Relaxed surfaces of SbNi3 (Cmcm)

Miller indices refer to the conventional cell with roughly a = 3.7 Å, b = 30.0 Å, c = 3.7 Å. A slab's termination, or an adsorbate's site, needn't be the most stable one. Unless it was free, the lattice is the bulk crystal's, which may come from another functional.

A (010) slab (12 Ni and 4 Sb atoms), relaxed in RPBE:
16
Lattice="3.7645 0 0 0 3.7772 0 0 0 27.3418" pbc="T T F"
Sb 0 0.944 7.086
Ni 1.882 2.833 7.447
Ni 1.882 0.944 9.118
Ni 0 2.833 9.118
Sb 0 0.944 10.993
Ni 1.882 2.833 10.996
Ni 1.882 0.944 12.849
Ni 0 2.833 12.822
Ni 0 0.944 14.52
Ni 1.882 2.833 14.493
Ni 1.882 0.944 16.346
Sb 0 2.833 16.349
Ni 0 0.944 18.223
Ni 1.882 2.833 18.223
Ni 1.882 0.944 19.895
Sb 0 2.833 20.256

A (010) slab with F added as an adsorbate (1 F, 24 Ni and 8 Sb atoms), relaxed in RPBE with the first 24 atoms held:
33
Lattice="3.7645 3.7772 0 -3.7645 3.7772 0 0 0 27.3418" pbc="T T F"
Sb 0 0.944 5.836
Sb 0 4.722 5.836
Ni -1.882 2.833 6.197
Ni 1.882 2.833 6.197
Ni 0 2.833 7.868
Ni -1.882 4.722 7.868
Ni 1.882 4.722 7.868
Ni 0 6.61 7.868
Sb 0 0.944 9.743
Ni -1.882 2.833 9.746
Ni 1.882 2.833 9.746
Sb 0 4.722 9.743
Ni 0 2.833 11.572
Ni -1.882 4.722 11.599
Ni 1.882 4.722 11.599
Ni 0 6.61 11.572
Ni -1.882 2.833 13.243
Ni 1.882 2.833 13.243
Ni 0 0.944 13.27
Ni 0 4.722 13.27
Sb 0 2.833 15.099
Ni -1.882 4.722 15.096
Ni 1.882 4.722 15.096
Sb 0 6.61 15.099
Ni 0.03 0.94 17.003
Ni 1.884 2.827 16.957
Ni -1.888 2.858 17
Ni -0.006 4.719 16.957
Ni 1.887 4.728 18.621
Ni -1.799 4.796 18.746
Sb 0.014 2.841 18.938
Sb 0.007 6.62 18.984
F -2.458 4.135 20.496

A (010) slab with F added as an adsorbate (1 F, 24 Ni and 8 Sb atoms), relaxed in RPBE with the first 24 atoms held:
33
Lattice="3.7645 3.7772 0 -3.7645 3.7772 0 0 0 27.3418" pbc="T T F"
Sb 0 0.944 5.836
Sb 0 4.722 5.836
Ni -1.882 2.833 6.197
Ni 1.882 2.833 6.197
Ni 0 2.833 7.868
Ni -1.882 4.722 7.868
Ni 1.882 4.722 7.868
Ni 0 6.61 7.868
Sb 0 0.944 9.743
Ni -1.882 2.833 9.746
Ni 1.882 2.833 9.746
Sb 0 4.722 9.743
Ni 0 2.833 11.572
Ni -1.882 4.722 11.599
Ni 1.882 4.722 11.599
Ni 0 6.61 11.572
Ni -1.882 2.833 13.243
Ni 1.882 2.833 13.243
Ni 0 0.944 13.27
Ni 0 4.722 13.27
Sb 0 2.833 15.099
Ni -1.882 4.722 15.096
Ni 1.882 4.722 15.096
Sb 0 6.61 15.099
Ni 0 0.964 16.965
Ni -1.866 2.833 16.965
Ni 1.866 2.833 16.964
Ni 0 4.702 16.966
Ni -1.882 4.722 18.62
Ni 1.883 4.72 18.62
Sb 0 2.833 19.041
Sb 0 6.611 19.016
F 0.006 6.61 21.019
